Relaxed structures from a DFT study of H2 adsorbed on bare Ge(100), with buckled dimers (p(2×2))

They can include metastable forms and reference structures, such as a clean host or a free molecule. Learned potentials proposed many of the starting structures, and made any amorphous part.

A slab (Ge56H18), relaxed in r2SCAN+rVV10 with the first 32 atoms held:
74
Lattice="11.3135 0 0 0 11.3135 0 0 0 27" pbc="T T F"
H 3.683 0.842 5.007
H 9.322 0.855 5
H 4.815 1.974 5.007
H 10.459 1.992 5
H 0.855 3.665 5
H 6.498 3.683 5.007
H 1.992 4.802 5
H 7.63 4.815 5.007
H 3.665 6.511 5
H 9.34 6.498 5.007
H 4.802 7.649 5
H 10.472 7.63 5.007
H 0.842 9.34 5.007
H 6.511 9.322 5
H 1.974 10.472 5.007
H 7.649 10.459 5
Ge 2.828 0 5.938
Ge 8.485 0 5.938
Ge 0 2.828 5.938
Ge 5.657 2.828 5.938
Ge 2.828 5.657 5.938
Ge 8.485 5.657 5.938
Ge 0 8.485 5.938
Ge 5.657 8.485 5.938
Ge 1.414 1.414 7.353
Ge 7.071 1.414 7.353
Ge 4.243 4.243 7.353
Ge 9.899 4.243 7.353
Ge 1.414 7.071 7.353
Ge 7.071 7.071 7.353
Ge 4.243 9.899 7.353
Ge 9.899 9.899 7.353
Ge 11.306 0.006 8.759
Ge 8.533 2.781 8.759
Ge 2.782 2.875 8.758
Ge 0.008 5.649 8.761
Ge 5.651 5.663 8.76
Ge 2.876 8.437 8.759
Ge 8.44 8.531 8.759
Ge 5.664 11.306 8.761
Ge 4.216 1.438 10.077
Ge 7.096 4.217 10.079
Ge 9.874 7.094 10.08
Ge 1.437 9.872 10.077
Ge 9.925 1.391 10.263
Ge 1.393 4.265 10.263
Ge 4.267 7.046 10.263
Ge 7.05 9.922 10.261
Ge 5.658 2.826 11.463
Ge 8.485 5.655 11.468
Ge 0.001 8.481 11.466
Ge 2.826 11.31 11.46
Ge 8.489 -0.001 11.718
Ge 0.003 2.828 11.722
Ge 2.831 5.655 11.722
Ge 5.659 8.484 11.718
Ge 4.092 9.871 13.045
Ge 1.572 1.445 13.058
Ge 7.108 1.568 13.051
Ge 4.217 4.088 13.059
Ge 9.751 4.213 13.059
Ge 7.225 7.104 13.061
Ge 1.451 7.223 13.06
Ge 9.873 9.748 13.057
Ge 4.972 0.69 13.833
Ge 6.356 4.962 13.84
Ge 10.625 6.352 13.843
Ge 0.701 10.619 13.839
Ge 3.278 2.383 14.672
Ge 8.046 3.267 14.669
Ge 8.932 8.045 14.668
Ge 2.398 8.93 14.667
H 6.58 10.153 16.056
H 6.025 10.412 16.479

A slab (Ge56H18), relaxed in r2SCAN+rVV10 with the first 32 atoms held:
74
Lattice="11.3135 0 0 0 11.3135 0 0 0 27" pbc="T T F"
H 3.683 0.842 5.007
H 9.322 0.855 5
H 4.815 1.974 5.007
H 10.459 1.992 5
H 0.855 3.665 5
H 6.498 3.683 5.007
H 1.992 4.802 5
H 7.63 4.815 5.007
H 3.665 6.511 5
H 9.34 6.498 5.007
H 4.802 7.649 5
H 10.472 7.63 5.007
H 0.842 9.34 5.007
H 6.511 9.322 5
H 1.974 10.472 5.007
H 7.649 10.459 5
Ge 2.828 0 5.938
Ge 8.485 0 5.938
Ge 0 2.828 5.938
Ge 5.657 2.828 5.938
Ge 2.828 5.657 5.938
Ge 8.485 5.657 5.938
Ge 0 8.485 5.938
Ge 5.657 8.485 5.938
Ge 1.414 1.414 7.353
Ge 7.071 1.414 7.353
Ge 4.243 4.243 7.353
Ge 9.899 4.243 7.353
Ge 1.414 7.071 7.353
Ge 7.071 7.071 7.353
Ge 4.243 9.899 7.353
Ge 9.899 9.899 7.353
Ge 11.306 0.007 8.761
Ge 8.532 2.782 8.759
Ge 2.781 2.876 8.758
Ge 0.006 5.65 8.761
Ge 5.65 5.664 8.761
Ge 2.876 8.438 8.759
Ge 8.438 8.532 8.759
Ge 5.664 11.306 8.76
Ge 4.216 1.438 10.076
Ge 7.095 4.216 10.079
Ge 9.872 7.095 10.08
Ge 1.438 9.873 10.078
Ge 9.923 1.392 10.263
Ge 1.392 4.268 10.263
Ge 4.266 7.048 10.264
Ge 7.048 9.923 10.263
Ge 2.826 -0.001 11.463
Ge 5.655 2.825 11.464
Ge 8.483 5.656 11.467
Ge 0 8.483 11.466
Ge 8.486 0.001 11.72
Ge 0 2.831 11.72
Ge 2.829 5.658 11.723
Ge 5.658 8.486 11.72
Ge 1.567 1.449 13.055
Ge 7.107 1.57 13.058
Ge 4.215 4.09 13.054
Ge 9.75 4.216 13.058
Ge 7.224 7.104 13.06
Ge 1.449 7.227 13.06
Ge 9.869 9.749 13.056
Ge 4.093 9.873 13.054
Ge 4.968 0.697 13.837
Ge 6.352 4.964 13.841
Ge 10.624 6.355 13.842
Ge 0.693 10.625 13.836
Ge 3.274 2.387 14.664
Ge 8.046 3.274 14.671
Ge 8.929 8.046 14.671
Ge 2.386 8.938 14.665
H 3.059 5.352 16.1
H 3.027 6.097 16.087

A slab (Ge56H18), relaxed in r2SCAN+rVV10 with the first 32 atoms held:
74
Lattice="11.3135 0 0 0 11.3135 0 0 0 27" pbc="T T F"
H 3.683 0.842 5.007
H 9.322 0.855 5
H 4.815 1.974 5.007
H 10.459 1.992 5
H 0.855 3.665 5
H 6.498 3.683 5.007
H 1.992 4.802 5
H 7.63 4.815 5.007
H 3.665 6.511 5
H 9.34 6.498 5.007
H 4.802 7.649 5
H 10.472 7.63 5.007
H 0.842 9.34 5.007
H 6.511 9.322 5
H 1.974 10.472 5.007
H 7.649 10.459 5
Ge 2.828 0 5.938
Ge 8.485 0 5.938
Ge 0 2.828 5.938
Ge 5.657 2.828 5.938
Ge 2.828 5.657 5.938
Ge 8.485 5.657 5.938
Ge 0 8.485 5.938
Ge 5.657 8.485 5.938
Ge 1.414 1.414 7.353
Ge 7.071 1.414 7.353
Ge 4.243 4.243 7.353
Ge 9.899 4.243 7.353
Ge 1.414 7.071 7.353
Ge 7.071 7.071 7.353
Ge 4.243 9.899 7.353
Ge 9.899 9.899 7.353
Ge 11.307 0.007 8.759
Ge 8.533 2.781 8.758
Ge 2.783 2.874 8.758
Ge 0.007 5.649 8.76
Ge 5.65 5.663 8.759
Ge 2.876 8.438 8.758
Ge 8.438 8.532 8.758
Ge 5.665 11.306 8.761
Ge 4.218 1.438 10.079
Ge 7.095 4.216 10.076
Ge 9.873 7.096 10.075
Ge 1.44 9.874 10.076
Ge 9.923 1.39 10.261
Ge 1.393 4.265 10.259
Ge 4.267 7.047 10.261
Ge 7.049 9.922 10.263
Ge 5.658 2.827 11.466
Ge 8.484 5.655 11.46
Ge 0.001 8.485 11.46
Ge 2.829 11.311 11.466
Ge 8.487 -0.001 11.719
Ge 0.002 2.827 11.716
Ge 2.83 5.655 11.716
Ge 5.658 8.484 11.718
Ge 9.748 4.212 13.047
Ge 1.447 7.223 13.047
Ge 1.566 1.445 13.057
Ge 7.108 1.566 13.058
Ge 4.214 4.092 13.057
Ge 7.225 7.101 13.054
Ge 9.871 9.747 13.054
Ge 4.092 9.864 13.057
Ge 4.97 0.689 13.833
Ge 6.354 4.962 13.839
Ge 10.623 6.349 13.83
Ge 0.697 10.618 13.839
Ge 3.281 2.378 14.661
Ge 8.052 3.273 14.667
Ge 8.931 8.041 14.665
Ge 2.386 8.921 14.667
H 1.212 4.42 16.116
H 0.698 4.93 16.292

A slab (Ge56H18), relaxed in r2SCAN+rVV10 with the first 32 atoms held:
74
Lattice="11.3135 0 0 0 11.3135 0 0 0 27" pbc="T T F"
H 3.683 0.842 5.007
H 9.322 0.855 5
H 4.815 1.974 5.007
H 10.459 1.992 5
H 0.855 3.665 5
H 6.498 3.683 5.007
H 1.992 4.802 5
H 7.63 4.815 5.007
H 3.665 6.511 5
H 9.34 6.498 5.007
H 4.802 7.649 5
H 10.472 7.63 5.007
H 0.842 9.34 5.007
H 6.511 9.322 5
H 1.974 10.472 5.007
H 7.649 10.459 5
Ge 2.828 0 5.938
Ge 8.485 0 5.938
Ge 0 2.828 5.938
Ge 5.657 2.828 5.938
Ge 2.828 5.657 5.938
Ge 8.485 5.657 5.938
Ge 0 8.485 5.938
Ge 5.657 8.485 5.938
Ge 1.414 1.414 7.353
Ge 7.071 1.414 7.353
Ge 4.243 4.243 7.353
Ge 9.899 4.243 7.353
Ge 1.414 7.071 7.353
Ge 7.071 7.071 7.353
Ge 4.243 9.899 7.353
Ge 9.899 9.899 7.353
Ge 11.306 0.007 8.761
Ge 8.532 2.781 8.758
Ge 2.782 2.875 8.759
Ge 0.007 5.65 8.761
Ge 5.65 5.664 8.761
Ge 2.875 8.439 8.759
Ge 8.438 8.532 8.76
Ge 5.664 11.306 8.761
Ge 4.217 1.438 10.078
Ge 7.096 4.216 10.077
Ge 9.874 7.095 10.079
Ge 1.438 9.874 10.08
Ge 9.922 1.391 10.263
Ge 1.391 4.266 10.263
Ge 4.265 7.049 10.262
Ge 7.048 9.923 10.263
Ge 2.827 0 11.467
Ge 5.655 2.827 11.463
Ge 8.484 5.657 11.464
Ge 11.312 8.485 11.467
Ge 8.484 0.001 11.721
Ge 11.312 2.83 11.721
Ge 2.827 5.658 11.719
Ge 5.656 8.486 11.72
Ge 4.213 4.09 13.049
Ge 1.566 1.448 13.06
Ge 7.103 1.57 13.058
Ge 9.744 4.212 13.057
Ge 7.224 7.102 13.051
Ge 1.445 7.224 13.06
Ge 9.867 9.749 13.06
Ge 4.091 9.87 13.059
Ge 4.964 0.698 13.839
Ge 6.349 4.965 13.844
Ge 10.618 6.351 13.839
Ge 0.695 10.621 13.842
Ge 3.274 2.392 14.666
Ge 8.046 3.269 14.677
Ge 8.924 8.041 14.667
Ge 2.387 8.929 14.67
H 5.12 5.586 16.453
H 5.68 6.077 16.483

A slab (Ge56H18), relaxed in r2SCAN+rVV10 with the first 32 atoms held:
74
Lattice="11.3135 0 0 0 11.3135 0 0 0 27" pbc="T T F"
H 3.683 0.842 5.007
H 9.322 0.855 5
H 4.815 1.974 5.007
H 10.459 1.992 5
H 0.855 3.665 5
H 6.498 3.683 5.007
H 1.992 4.802 5
H 7.63 4.815 5.007
H 3.665 6.511 5
H 9.34 6.498 5.007
H 4.802 7.649 5
H 10.472 7.63 5.007
H 0.842 9.34 5.007
H 6.511 9.322 5
H 1.974 10.472 5.007
H 7.649 10.459 5
Ge 2.828 0 5.938
Ge 8.485 0 5.938
Ge 0 2.828 5.938
Ge 5.657 2.828 5.938
Ge 2.828 5.657 5.938
Ge 8.485 5.657 5.938
Ge 0 8.485 5.938
Ge 5.657 8.485 5.938
Ge 1.414 1.414 7.353
Ge 7.071 1.414 7.353
Ge 4.243 4.243 7.353
Ge 9.899 4.243 7.353
Ge 1.414 7.071 7.353
Ge 7.071 7.071 7.353
Ge 4.243 9.899 7.353
Ge 9.899 9.899 7.353
Ge 11.306 0.007 8.761
Ge 8.532 2.781 8.758
Ge 2.782 2.875 8.759
Ge 0.007 5.65 8.761
Ge 5.65 5.664 8.761
Ge 2.875 8.439 8.759
Ge 8.438 8.532 8.76
Ge 5.664 11.306 8.761
Ge 4.216 1.437 10.079
Ge 7.096 4.216 10.077
Ge 9.874 7.095 10.079
Ge 1.438 9.873 10.08
Ge 9.922 1.391 10.263
Ge 1.391 4.266 10.263
Ge 4.265 7.049 10.262
Ge 7.048 9.923 10.263
Ge 2.826 0 11.468
Ge 5.655 2.827 11.463
Ge 8.483 5.657 11.464
Ge 11.311 8.485 11.467
Ge 8.484 0.002 11.721
Ge -0.001 2.83 11.721
Ge 2.828 5.659 11.72
Ge 5.655 8.487 11.72
Ge 4.214 4.091 13.049
Ge 1.566 1.449 13.061
Ge 7.103 1.571 13.058
Ge 9.744 4.212 13.058
Ge 7.225 7.104 13.051
Ge 1.445 7.224 13.06
Ge 9.868 9.75 13.059
Ge 4.091 9.87 13.059
Ge 4.964 0.698 13.838
Ge 6.35 4.967 13.844
Ge 10.618 6.352 13.839
Ge 0.695 10.622 13.842
Ge 3.275 2.393 14.667
Ge 8.046 3.269 14.678
Ge 8.925 8.042 14.667
Ge 2.387 8.929 14.67
H 5.168 5.581 16.472
H 5.654 6.147 16.451
